Relaxed point defects in Sr2TlInV2O10 (P-1)

Each is one defect in a periodic cell, named by the atoms that it adds and removes. Nearby atoms may have rearranged, and its site needn't be the most stable one. Unless it was free, the lattice is the bulk crystal's, which may come from another functional.

One O vacancy (In5O49Sr10Tl5V10), relaxed in r2SCAN:
79
Lattice="0.2328 -7.9266 6.6276 -10.1794 -5.6848 -0.2064 -11.0078 -15.0577 -7.1061" pbc="T T T"
O -14.525 -16.372 -6.371
V -16.037 -16.673 -5.556
Sr -17.066 -20.447 -5.412
O -18.992 -18.998 -5.378
Sr -12.693 -14.728 -5.386
O -15.99 -18.199 -4.81
O -11.851 -12.419 -4.604
O -16.388 -15.566 -4.302
O -10.448 -15.728 -4.215
Tl -13.884 -18.989 -3.843
Tl -15.681 -13.232 -3.76
O -17.315 -22.402 -3.415
O -13.209 -16.609 -3.31
Tl -9.838 -13.363 -3.287
O -8.969 -10.863 -3.119
O -17.657 -19.774 -2.879
O -11.77 -19.784 -2.841
O -13.483 -13.957 -2.78
O -19.116 -24.753 -2.196
V -17.65 -21.297 -2.16
Sr -10.797 -17.538 -2.181
Sr -12.668 -11.622 -2.175
V -11.729 -21.314 -2.112
O -14.902 -18.911 -2.142
V -13.487 -15.497 -2.063
Sr -6.618 -11.73 -2.093
V -9.319 -9.761 -1.889
O -6.548 -7.477 -1.873
O -13.25 -21.615 -1.324
O -9.015 -15.881 -1.183
O -14.988 -15.776 -1.224
O -16.338 -21.441 -1.056
O -10.847 -10.125 -1.121
O -10.447 -21.474 -0.978
O -12.107 -15.629 -1.03
O -8.001 -9.902 -0.789
O -3.803 -4.176 -0.669
In -18.908 -25.855 -0.458
In -14.667 -20.072 -0.483
In -10.438 -14.323 -0.451
In -6.296 -8.591 -0.174
In -2.088 -2.85 -0.086
O -17.143 -24.498 0.009
O -12.969 -18.74 0.133
O -8.78 -13 0.178
O -11.905 -12.802 0.233
O -10.544 -7.263 0.304
O -10.145 -18.544 0.431
O -4.597 -7.239 0.379
O -5.938 -12.842 0.531
O -7.725 -7.063 0.638
O -14.393 -21.202 1.193
V -11.652 -18.849 1.24
O -10.208 -15.43 1.265
V -7.459 -13.155 1.304
Sr -8.344 -16.973 1.447
Sr -14.356 -16.914 1.39
V -9.242 -7.416 1.424
V -3.218 -7.394 1.379
Sr -10.151 -11.195 1.496
O -6.05 -9.731 1.499
O -1.837 -4.003 1.575
O -7.39 -14.675 2.045
O -3.168 -8.924 2.105
O -9.169 -8.952 2.152
O -12.017 -17.722 2.473
O -7.805 -12.059 2.557
O -3.47 -6.311 2.662
Tl -11.241 -15.391 2.957
Tl -7.084 -9.709 3.204
O -10.541 -13.035 3.529
O -4.575 -13.101 3.66
O -9.151 -16.163 3.984
O -4.953 -10.466 4.137
Sr -8.195 -13.892 4.642
Sr -3.972 -8.165 4.713
V -4.921 -11.982 4.902
O -2.101 -9.657 4.856
O -6.418 -12.291 5.731
